Relaxed structures: I41/a NbO2(100) on P63/mmc AgCoO2(10-12)

1 cell of NbO2(100) on 2 of AgCoO2(10-12), with [001] along [1-210]; the film is strained by −3.5% and −4.7% in the plane and +2.9% along its normal. The learned potential PET-MAD placed the film on the substrate, for up to three pairs of terminations. DFT then relaxed up to 6 Å on each side of the interface, with the rest of the substrate held and the rest of the film rigid, and the same atoms of each slab alone.

The interface (40 Ag, 40 Co, 64 Nb and 208 O atoms), relaxed in r2SCAN+rVV10:
352
Lattice="5.7059 0 0 0 13.2019 0 0 0 64" pbc="T T F"
O 2.852 5.287 6.601
O 5.704 5.287 6.601
Ag 1.423 1.484 7.224
Ag 4.276 1.484 7.224
O 1.427 10.242 7.282
O 4.28 10.242 7.282
Co 1.427 4.905 7.619
Co 4.28 4.905 7.619
Co 0.001 11.33 7.717
Co 2.854 11.33 7.717
Ag 1.425 8.275 7.915
Ag 4.278 8.275 7.915
O 1.428 12.577 8.008
O 4.28 12.577 8.008
O -0.001 4.294 8.787
O 2.852 4.294 8.787
O 1.427 6.349 8.786
O 4.28 6.349 8.786
Ag 2.851 2.329 9.491
Ag 5.704 2.329 9.491
O 0.001 11.214 9.548
O 2.854 11.214 9.548
Co 2.852 5.79 9.919
Co 5.705 5.79 9.919
Co 1.427 12.404 9.907
Co 4.279 12.404 9.907
O 0.001 0.386 10.303
O 2.854 0.386 10.303
Ag 2.851 9.218 10.256
Ag 5.704 9.218 10.256
O 1.427 5.228 11.032
O 4.28 5.228 11.032
O 0.001 7.298 11.08
O 2.854 7.298 11.08
Ag 1.425 3.263 11.797
Ag 4.278 3.263 11.797
O 1.428 12.142 11.794
O 4.281 12.142 11.794
Co 0 0.128 12.192
Co 2.853 0.128 12.192
Co 1.427 6.728 12.192
Co 4.279 6.728 12.192
O 1.427 1.325 12.596
O 4.279 1.325 12.596
Ag 1.427 10.183 12.573
Ag 4.279 10.183 12.573
O 0 6.148 13.314
O 2.853 6.148 13.314
O 1.427 8.234 13.36
O 4.279 8.234 13.36
Ag 0 4.199 14.101
Ag 2.853 4.199 14.101
O 0 13.057 14.078
O 2.853 13.057 14.078
Co 1.427 1.052 14.483
Co 4.279 1.052 14.483
Co 0 7.653 14.483
Co 2.853 7.653 14.483
O 0 2.25 14.887
O 2.853 2.25 14.887
Ag 0 11.108 14.865
Ag 2.853 11.108 14.865
O 1.427 7.072 15.605
O 4.279 7.072 15.605
O 0 9.159 15.651
O 2.853 9.159 15.651
O 1.427 0.78 16.369
O 4.279 0.78 16.369
Ag 1.427 5.123 16.392
Ag 4.279 5.123 16.392
Co 0 1.977 16.774
Co 2.853 1.977 16.774
Co 1.427 8.578 16.774
Co 4.279 8.578 16.774
O 1.427 3.174 17.179
O 4.279 3.174 17.179
Ag 1.427 12.033 17.156
Ag 4.279 12.033 17.156
O 0 7.997 17.896
O 2.853 7.997 17.896
O 1.427 10.084 17.942
O 4.279 10.084 17.942
O 0 1.704 18.66
O 2.853 1.704 18.66
Ag 0 6.048 18.683
Ag 2.853 6.048 18.683
Co 1.427 2.902 19.065
Co 4.279 2.902 19.065
Co 0 9.503 19.065
Co 2.853 9.503 19.065
Ag 0 12.957 19.447
Ag 2.853 12.957 19.447
O 0 4.099 19.47
O 2.853 4.099 19.47
O 1.427 8.922 20.188
O 4.279 8.922 20.188
O 0 11.008 20.233
O 2.853 11.008 20.233
O 1.427 2.629 20.951
O 4.279 2.629 20.951
Ag 1.427 6.973 20.974
Ag 4.279 6.973 20.974
Co 0 3.827 21.356
Co 2.853 3.827 21.356
Co 1.427 10.428 21.356
Co 4.279 10.428 21.356
Ag 1.427 0.68 21.738
Ag 4.279 0.68 21.738
O 1.427 5.024 21.761
O 4.279 5.024 21.761
O 0 9.847 22.479
O 2.853 9.847 22.479
O 1.427 11.933 22.525
O 4.279 11.933 22.525
O 0 3.554 23.242
O 2.853 3.554 23.242
Ag 0 7.898 23.265
Ag 2.853 7.898 23.265
Co 1.427 4.751 23.647
Co 4.279 4.751 23.647
Co 0 11.352 23.647
Co 2.853 11.352 23.647
Ag 0.025 1.59 24.008
Ag 2.878 1.59 24.004
O 2.848 5.934 24.037
O 5.701 5.936 24.028
O 1.435 10.802 24.783
O 4.285 10.804 24.784
O 0.032 12.86 24.853
O 2.884 12.863 24.852
O 1.401 4.442 25.513
O 4.259 4.443 25.512
Ag 1.409 8.849 25.579
Ag 4.271 8.847 25.574
Co 2.821 5.634 25.902
Co 5.672 5.645 25.882
Co 1.467 12.292 25.992
Co 4.322 12.295 25.992
O 1.404 6.823 26.25
Ag 1.5 2.451 26.268
Ag 4.343 2.452 26.273
O 4.22 6.824 26.253
O 0.037 11.717 27.115
O 2.9 11.737 27.113
O 1.512 0.555 27.236
O 4.373 0.558 27.25
O 2.794 5.394 27.793
O 5.635 5.399 27.759
Ag 2.834 9.793 27.851
Ag 5.672 9.775 27.899
Co 1.336 6.626 28.065
Co 4.229 6.641 28.081
O 5.634 7.724 28.306
Ag 0.152 3.42 28.411
Co 0.099 13.145 28.355
Co 2.964 13.152 28.368
Ag 3.014 3.44 28.46
O 2.726 7.771 28.541
O 1.508 12.354 29.395
O 0.421 1.552 29.488
O 4.321 12.368 29.495
O 3.297 1.634 29.587
O 4.117 9.13 30.021
O 0.921 9.09 30.063
O 5.058 3.905 30.744
Nb 2.524 8.468 30.667
O 2.194 3.972 30.822
O 2.234 6.474 30.788
O 5.071 6.682 30.924
Nb 1.806 2.01 31.011
Nb 4.87 1.845 31.081
Nb 1.135 11.952 31.252
Nb 0.697 5.266 31.405
O 2.469 10.48 31.402
Nb 3.763 12.002 31.423
Nb 3.739 5.25 31.498
O 2.414 0.307 31.616
Nb 5.336 8.773 31.606
O 5.351 0.155 31.659
O 5.314 10.674 31.698
O 3.645 8.314 32.437
O 3.468 2.429 32.466
O 1.202 8.259 32.539
O 0.626 2.356 32.642
O 0.958 5.321 33.229
O 3.72 5.322 33.307
O 1.043 12.045 33.326
O 3.8 12.044 33.388
Nb 3.61 2.092 34.361
Nb 3.927 8.709 34.403
O 2.342 9.989 34.537
O 5.146 0.827 34.617
O 5.084 7.155 34.609
Nb 0.813 8.634 34.579
O 2.302 0.665 34.679
Nb 0.976 2.17 34.659
O 5.069 3.426 34.723
O 2.44 7.35 34.733
O 2.447 3.572 34.817
O 5.194 10.211 34.757
Nb 5.364 12.095 34.834
Nb 5.335 5.3 34.903
Nb 2.207 5.495 34.891
Nb 2.27 11.88 34.878
O 3.794 5.439 36.273
O 3.775 12.047 36.274
O 0.944 5.429 36.394
O 0.923 12.025 36.394
O 3.8 2.107 36.517
O 3.774 8.702 36.518
O 0.943 2.093 36.64
O 0.924 8.698 36.641
Nb 5.074 1.987 38.043
Nb 2.516 2.2 38.046
Nb 2.498 8.588 38.045
Nb 5.057 8.804 38.044
O 5.295 3.906 38.246
O 2.296 10.509 38.245
O 5.255 0.107 38.278
O 2.253 0.298 38.267
O 2.332 4.086 38.264
Nb 3.922 5.401 38.275
O 2.326 6.707 38.274
O 5.305 6.896 38.265
O 5.238 10.689 38.263
Nb 3.652 12.016 38.276
Nb 0.821 5.394 38.563
Nb 1.048 11.989 38.562
O 0.937 2.115 39.529
O 0.93 8.715 39.526
O 3.817 2.101 39.686
O 3.757 8.697 39.687
O 3.756 5.429 40.271
O 3.816 12.036 40.271
O 0.935 5.42 40.428
O 0.936 12.019 40.43
Nb 1.048 2.138 41.393
Nb 0.82 8.742 41.392
O 2.273 0.637 41.691
O 5.251 0.826 41.684
Nb 3.652 2.132 41.682
O 5.243 3.444 41.688
O 2.273 3.628 41.719
O 5.312 7.236 41.688
O 2.321 7.425 41.682
Nb 3.922 8.724 41.682
O 2.335 10.045 41.691
O 5.287 10.226 41.713
Nb 5.065 5.332 41.912
Nb 2.504 5.546 41.911
Nb 2.508 11.932 41.911
Nb 5.069 12.148 41.911
O 0.922 5.446 43.319
O 0.941 12.04 43.318
O 3.776 5.424 43.438
O 3.797 12.03 43.439
O 0.921 2.101 43.563
O 0.947 8.707 43.561
O 3.777 2.097 43.686
O 3.796 8.694 43.684
Nb 5.351 1.987 45.09
Nb 2.204 2.203 45.089
Nb 2.221 8.588 45.088
Nb 5.369 8.801 45.091
O 5.179 0.106 45.318
O 2.452 0.295 45.31
O 5.149 3.908 45.29
O 2.385 4.088 45.308
Nb 0.8 5.415 45.32
O 2.402 6.708 45.322
O 5.106 6.899 45.312
O 2.443 10.507 45.291
O 5.185 10.687 45.308
Nb 1.069 12.002 45.32
Nb 3.901 5.388 45.607
Nb 3.674 11.995 45.607
O 3.783 2.114 46.571
O 3.789 8.716 46.573
O 0.904 2.095 46.731
O 0.964 8.702 46.73
O 0.963 5.435 47.316
O 0.903 12.03 47.316
O 3.789 5.418 47.474
O 3.788 12.021 47.473
Nb 3.673 2.142 48.437
Nb 3.901 8.739 48.437
O 2.459 0.635 48.733
O 5.174 0.824 48.727
Nb 1.069 2.123 48.727
O 5.188 3.444 48.736
O 5.126 7.237 48.735
O 2.398 7.427 48.728
Nb 0.799 8.733 48.726
O 2.39 10.045 48.733
O 2.434 3.625 48.757
O 5.126 10.229 48.764
Nb 5.361 5.331 48.956
Nb 2.216 5.547 48.956
Nb 2.212 11.932 48.956
Nb 5.357 12.147 48.955
O 3.794 5.439 50.362
O 3.775 12.047 50.363
O 0.944 5.429 50.483
O 0.923 12.025 50.483
O 3.8 2.107 50.606
O 3.774 8.702 50.607
O 0.943 2.093 50.729
O 0.924 8.698 50.73
Nb 5.093 1.983 52.088
Nb 2.507 2.206 52.096
Nb 2.481 8.585 52.091
Nb 5.067 8.811 52.093
O 5.238 3.895 52.32
O 2.344 10.498 52.318
Nb 3.66 12.036 52.348
O 2.359 4.098 52.41
Nb 3.912 5.425 52.353
O 5.208 10.703 52.409
O 5.237 0.118 52.618
O 2.279 0.337 52.556
Nb 0.791 5.386 52.604
O 2.339 6.721 52.618
O 5.276 6.938 52.559
Nb 1.076 11.982 52.61
O 0.932 2.233 53.637
O 0.94 8.834 53.634
O 3.802 2.203 53.721
O 3.771 8.81 53.721
O 0.916 5.143 54.597
O 3.806 5.195 54.587
O 0.947 11.737 54.599
O 3.758 11.8 54.592
Nb 0.933 2.051 55.441
Nb 0.942 8.652 55.439
Nb 3.795 2.023 55.554
Nb 3.782 8.626 55.553
O 5.252 0.649 55.832
O 2.326 0.656 55.849
O 2.326 7.249 55.834
O 5.25 7.258 55.84
Nb 2.377 5.221 56.045
Nb 5.19 11.824 56.043
Nb 5.206 5.242 56.135
Nb 2.36 11.841 56.143
O 2.344 3.222 56.331
O 5.233 3.226 56.344
O 2.341 9.825 56.35
O 5.232 9.824 56.327
O 0.955 5.426 57.323
O 3.773 5.453 57.341
O 0.907 12.027 57.328
O 3.8 12.05 57.344

The strained slab of I41/a NbO2(100) alone (64 Nb and 128 O atoms), relaxed in r2SCAN+rVV10:
192
Lattice="5.7059 0 0 0 13.2019 0 0 0 40.96" pbc="T T F"
O 1.03 2.173 6.634
O 4.026 2.182 6.571
O 0.893 8.77 6.634
O 3.603 8.779 6.574
Nb 2.604 2.083 7.657
Nb 5.027 8.684 7.657
O 2.394 0.151 7.918
O 2.408 4.096 7.867
O 5.213 4.237 7.864
O 5.229 6.752 7.922
O 5.216 10.698 7.864
O 2.41 10.839 7.859
O 5.199 0.29 7.962
Nb 5.468 2.306 8.027
O 2.424 6.889 7.965
Nb 2.162 8.908 8.027
Nb 1.062 5.483 8.383
Nb 0.856 12.085 8.38
Nb 3.719 5.478 8.509
Nb 3.904 12.079 8.505
O 3.821 2.237 9.31
O 3.804 8.835 9.311
O 1.049 2.182 9.416
O 0.869 8.79 9.412
O 0.926 5.436 10.22
O 0.99 12.035 10.218
O 3.819 5.421 10.317
O 3.805 12.021 10.313
Nb 3.689 2.176 11.338
Nb 3.936 8.773 11.338
O 2.484 0.642 11.533
O 5.227 0.856 11.462
O 5.252 3.465 11.528
O 5.15 7.243 11.538
O 2.39 7.457 11.459
O 2.378 10.067 11.533
O 2.431 3.68 11.615
O 5.181 10.283 11.617
Nb 1.11 2.143 11.668
Nb 0.807 8.751 11.666
Nb 5.367 5.352 11.881
Nb 2.252 5.578 11.875
Nb 2.255 11.955 11.878
Nb 5.371 12.179 11.873
O 3.819 5.479 13.253
O 3.801 12.087 13.254
O 0.97 5.469 13.374
O 0.949 12.065 13.374
O 3.825 2.147 13.497
O 3.799 8.742 13.498
O 0.968 2.133 13.62
O 0.949 8.738 13.621
Nb 5.099 2.027 15.023
Nb 2.541 2.24 15.026
Nb 2.524 8.628 15.025
Nb 5.082 8.844 15.024
O 2.278 0.338 15.247
O 5.321 3.946 15.226
O 2.357 4.126 15.244
O 5.33 6.936 15.245
O 2.321 10.549 15.225
O 5.263 10.729 15.243
O 5.28 0.147 15.258
Nb 3.947 5.441 15.255
O 2.351 6.747 15.253
Nb 3.678 12.056 15.256
Nb 0.846 5.434 15.543
Nb 1.073 12.029 15.542
O 0.962 2.155 16.509
O 0.955 8.755 16.506
O 3.843 2.141 16.666
O 3.783 8.737 16.667
O 3.781 5.47 17.251
O 3.841 12.076 17.251
O 0.96 5.46 17.408
O 0.961 12.059 17.41
Nb 1.074 2.178 18.373
Nb 0.846 8.783 18.372
O 2.298 0.677 18.67
O 5.276 0.866 18.664
Nb 3.678 2.172 18.662
O 5.268 3.484 18.668
O 2.299 3.668 18.699
O 5.337 7.277 18.668
O 2.346 7.465 18.662
Nb 3.947 8.764 18.662
O 2.361 10.085 18.671
O 5.312 10.267 18.693
Nb 5.09 5.372 18.892
Nb 2.529 5.586 18.89
Nb 2.534 11.972 18.891
Nb 5.095 12.188 18.891
O 0.948 5.486 20.298
O 0.966 12.08 20.298
O 3.802 5.464 20.418
O 3.823 12.07 20.419
O 0.946 2.142 20.543
O 0.972 8.748 20.541
O 3.802 2.137 20.666
O 3.821 8.734 20.664
Nb 5.377 2.027 22.069
Nb 2.229 2.243 22.069
Nb 2.246 8.628 22.068
Nb 5.394 8.841 22.071
O 5.204 0.146 22.298
O 2.477 0.336 22.29
O 5.174 3.948 22.27
O 2.41 4.128 22.287
Nb 0.825 5.455 22.3
O 2.427 6.748 22.302
O 5.131 6.939 22.291
O 2.468 10.547 22.27
O 5.21 10.727 22.288
Nb 1.094 12.042 22.299
Nb 3.926 5.428 22.587
Nb 3.699 12.035 22.587
O 3.808 2.154 23.551
O 3.815 8.756 23.553
O 0.93 2.136 23.711
O 0.99 8.742 23.71
O 0.988 5.475 24.295
O 0.928 12.071 24.296
O 3.814 5.458 24.454
O 3.813 12.061 24.453
Nb 3.698 2.182 25.416
Nb 3.927 8.779 25.417
O 2.484 0.676 25.713
O 5.199 0.864 25.706
Nb 1.094 2.163 25.706
O 5.213 3.484 25.716
O 2.459 3.665 25.737
O 5.151 7.278 25.715
O 2.423 7.467 25.708
Nb 0.825 8.774 25.706
O 2.415 10.085 25.713
O 5.152 10.269 25.743
Nb 5.387 5.371 25.936
Nb 2.242 5.587 25.936
Nb 2.237 11.973 25.936
Nb 5.382 12.187 25.935
O 3.819 5.479 27.342
O 3.801 12.087 27.343
O 0.97 5.469 27.463
O 0.949 12.065 27.463
O 3.825 2.147 27.586
O 3.799 8.742 27.587
O 0.968 2.133 27.709
O 0.949 8.738 27.71
Nb 5.118 2.023 29.068
Nb 2.532 2.247 29.076
Nb 2.506 8.625 29.07
Nb 5.093 8.851 29.073
O 5.263 3.935 29.3
Nb 3.937 5.465 29.333
O 2.369 10.538 29.297
Nb 3.686 12.076 29.328
O 2.385 4.138 29.39
O 5.234 10.743 29.389
O 2.305 0.377 29.535
O 5.301 6.978 29.539
O 5.262 0.158 29.598
Nb 0.816 5.427 29.584
O 2.364 6.761 29.598
Nb 1.101 12.022 29.59
O 0.957 2.273 30.617
O 0.965 8.874 30.614
O 3.827 2.243 30.701
O 3.796 8.85 30.701
O 0.942 5.183 31.577
O 3.831 5.235 31.567
O 0.972 11.777 31.579
O 3.784 11.84 31.572
Nb 0.958 2.092 32.421
Nb 0.967 8.692 32.419
Nb 3.82 2.063 32.534
Nb 3.807 8.666 32.533
O 2.351 0.696 32.829
O 5.278 0.689 32.812
O 2.352 7.289 32.814
O 5.275 7.298 32.82
Nb 2.402 5.261 33.025
Nb 5.216 11.864 33.023
Nb 5.232 5.282 33.115
Nb 2.385 11.881 33.123
O 2.37 3.262 33.311
O 5.258 3.266 33.324
O 2.367 9.866 33.33
O 5.257 9.864 33.307
O 0.981 5.466 34.303
O 3.798 5.493 34.321
O 0.932 12.068 34.307
O 3.825 12.09 34.324
